Relaxed surfaces of InSe4Tl2Sb2Te2Ag (P-3m1)

Miller indices refer to the conventional cell with roughly a = 4.2 Å, c = 22.3 Å. A slab's termination, or an adsorbate's site, needn't be the most stable one. Unless it was free, the lattice is the bulk crystal's, which may come from another functional.

A (0001) slab (2 Ag, 2 In, 4 Sb, 8 Se, 4 Te and 4 Tl atoms), relaxed in r2SCAN with the first 14 atoms held:
24
Lattice="4.2049 0 0 0 7.2831 0 0 0 36.5574" pbc="T T F"
Se 0 2.428 12.367
Se 2.102 6.069 12.367
Tl 2.102 1.214 14.591
Tl 0 4.855 14.591
Se 0 0 16.781
Se 2.102 3.642 16.781
Sb 0 2.428 18.354
Sb 2.102 6.069 18.354
Te 2.102 1.214 20.232
Te 0 4.855 20.232
Ag 0 0 21.974
Ag 2.102 3.642 21.974
Te 0 2.428 23.717
Te 2.102 6.069 23.717
Tl 2.102 6.107 7.516
Se 2.102 1.205 9.436
Se 0 4.9 9.402
In 0 0.026 10.847
In 2.102 3.634 10.94
Sb 0 4.85 25.52
Sb 2.102 1.2 25.668
Se 0 0.015 27.164
Se 2.102 3.606 27.193
Tl 0 2.409 29.03

A (01-14) slab (4 Ag, 4 In, 8 Sb, 16 Se, 8 Te and 8 Tl atoms), relaxed in r2SCAN with the first 24 atoms held:
48
Lattice="4.2049 0 0 0 26.5164 0 0 0 23.9411" pbc="T T F"
Se 2.102 24.62 10.243
Se 2.102 6.918 10.259
In 0 0 10.449
Tl 0 4.422 10.448
Sb 0 8.9 10.409
Te 2.102 11.135 10.392
Ag 0 13.258 10.449
Te 2.102 15.381 10.506
Sb 0 17.617 10.489
Tl 0 22.095 10.451
Se 2.102 19.598 10.639
Se 2.102 1.896 10.655
Se 0 0.104 13.286
Se 0 8.918 13.302
Te 0 13.136 13.435
In 2.102 2 13.492
Tl 2.102 6.422 13.491
Sb 2.102 10.9 13.452
Ag 2.102 15.259 13.492
Te 0 17.381 13.549
Sb 2.102 19.617 13.532
Tl 2.102 24.095 13.493
Se 0 3.896 13.698
Se 0 21.599 13.682
Se 0 22.783 7.207
Tl 2.102 2.351 7.401
Se 0 4.895 7.403
Te 0 9.105 7.41
Tl 2.102 19.97 7.436
Ag 2.102 11.1 7.491
Te 0 13.273 7.524
Sb 2.102 6.728 7.587
Sb 2.102 15.449 7.576
In 2.102 24.475 7.638
Se 0 26.454 7.639
Se 0 17.527 7.686
Se 2.102 2.063 16.302
In 0 4.041 16.303
Se 2.102 10.989 16.255
Sb 0 13.067 16.365
Te 2.102 15.244 16.417
Sb 0 21.788 16.354
Tl 0 8.547 16.506
Ag 0 17.417 16.45
Te 2.102 19.412 16.532
Se 2.102 23.622 16.538
Tl 0 26.166 16.54
Se 2.102 5.733 16.734

A (0001) slab (1 Ag, 1 In, 2 Sb, 4 Se, 2 Te and 2 Tl atoms), relaxed in r2SCAN with the first 6 atoms held:
12
Lattice="4.2049 0 0 -2.1024 3.6415 0 0 0 34.3677" pbc="T T F"
Se 0 2.428 12.367
Tl 2.102 1.214 14.591
Se 0 0 16.781
Sb 0 2.428 18.354
Te 2.102 1.214 20.232
Ag 0 0 21.974
Tl 0 2.428 7.416
Se 2.102 1.214 9.271
In 0 0 10.959
Te 0 2.428 23.583
Sb 2.102 1.214 25.553
Se 0 0 26.985

A (01-13) slab (8 Ag, 8 In, 16 Sb, 32 Se, 16 Te and 16 Tl atoms), relaxed in r2SCAN with the first 38 atoms held:
96
Lattice="4.2049 0 0 0 49.4083 0 0 0 27.4645" pbc="T T F"
Se 0 17.815 11.436
Se 2.102 42.519 11.436
Tl 2.102 20.316 11.556
Tl 0 45.02 11.556
Se 0 22.848 11.661
Se 2.102 47.552 11.661
In 0 0 12.099
In 2.102 24.704 12.099
Se 2.102 1.856 12.537
Se 0 26.56 12.537
Tl 0 4.388 12.642
Tl 2.102 29.092 12.642
Se 2.102 6.889 12.763
Se 0 31.593 12.763
Sb 0 8.837 13.156
Sb 2.102 33.541 13.156
Te 2.102 11.058 13.414
Te 0 35.762 13.414
Ag 0 13.157 13.732
Ag 2.102 37.861 13.732
Te 2.102 15.257 14.05
Te 0 39.961 14.05
Sb 0 17.478 14.309
Sb 2.102 42.182 14.309
Se 2.102 19.426 14.702
Se 0 44.13 14.702
Tl 0 21.926 14.822
Tl 2.102 46.631 14.822
Se 2.102 24.458 14.927
Se 0 49.162 14.927
In 2.102 1.61 15.365
In 0 26.315 15.365
Se 0 3.467 15.803
Se 2.102 28.171 15.803
Tl 2.102 5.998 15.909
Tl 0 30.703 15.909
Se 0 8.499 16.029
Se 2.102 33.203 16.029
Te 2.102 12.346 6.913
Te 0 36.624 7.505
Sb 0 14.414 7.729
Sb 2.102 38.606 7.762
Se 2.102 16.42 8.229
Se 0 40.972 8.225
Tl 0 18.89 8.316
Tl 2.102 43.321 8.281
Se 2.102 21.46 8.396
Se 0 46.103 8.407
Ag 0 11.382 8.519
In 0 23.1 9.061
In 2.102 47.697 9.052
Se 0 0.268 9.301
Tl 2.102 2.597 9.331
Se 2.102 25.017 9.305
Tl 0 27.471 9.361
Se 0 5.062 9.665
Se 2.102 29.863 9.712
Sb 2.102 6.845 10.054
Te 0 9.155 10.119
Sb 0 31.712 10.08
Te 2.102 33.993 10.238
Ag 0 36.022 10.342
Ag 2.102 11.197 10.551
Te 0 13.682 10.552
Te 2.102 38.328 10.614
Sb 0 40.582 10.803
Sb 2.102 15.927 10.929
Sb 0 35.092 16.535
Sb 2.102 10.437 16.662
Te 0 12.691 16.851
Te 2.102 37.336 16.913
Ag 0 39.822 16.914
Ag 2.102 14.997 17.122
Te 0 17.025 17.227
Te 2.102 41.864 17.345
Sb 2.102 19.307 17.385
Sb 0 44.174 17.411
Se 0 21.155 17.752
Se 2.102 45.956 17.799
Tl 2.102 23.548 18.104
Tl 0 48.422 18.134
Se 2.102 1.342 18.164
Se 0 26.002 18.16
In 0 3.321 18.413
In 2.102 27.919 18.403
Ag 2.102 39.637 18.945
Se 2.102 4.916 19.057
Se 0 29.558 19.068
Tl 2.102 32.129 19.149
Tl 0 7.697 19.184
Se 2.102 10.046 19.24
Se 0 34.599 19.236
Sb 0 12.413 19.703
Sb 2.102 36.605 19.735
Te 2.102 14.395 19.959
Te 0 38.673 20.551

A (10-10) slab (3 Ag, 3 In, 6 Sb, 12 Se, 6 Te and 6 Tl atoms), relaxed in r2SCAN:
36
Lattice="4.2049 0 0 0 23.3236 0 0 0 24.8433" pbc="T T F"
Se 2.102 5.22 6.806
Se 2.102 19.154 7.614
Tl 2.102 2.449 7.772
Te 2.102 12.19 7.901
Sb 0 5.998 8.406
In 0 19.978 9.098
Ag 2.102 9.828 9.251
Tl 2.102 16.735 9.365
Sb 0 13.4 9.585
Se 0 3.689 9.742
Se 2.102 21.544 10.319
Te 2.102 7.411 10.483
Te 0 11.051 11.179
Se 0 18.308 11.219
Tl 0 0.549 11.322
Se 2.102 14.342 11.703
Sb 2.102 4.426 11.785
Ag 0 8.25 12.422
In 2.102 19.912 12.422
Se 2.102 2.159 13.14
Sb 2.102 12.075 13.058
Tl 0 15.952 13.521
Se 0 21.517 13.624
Te 0 5.45 13.664
Te 2.102 9.09 14.361
Se 2.102 18.28 14.524
Se 0 12.812 15.101
Sb 0 3.101 15.259
Tl 2.102 23.089 15.478
Ag 2.102 6.673 15.592
In 0 19.846 15.745
Sb 0 10.503 16.437
Te 2.102 4.311 16.942
Tl 2.102 14.052 17.071
Se 2.102 20.671 17.229
Se 2.102 11.281 18.037
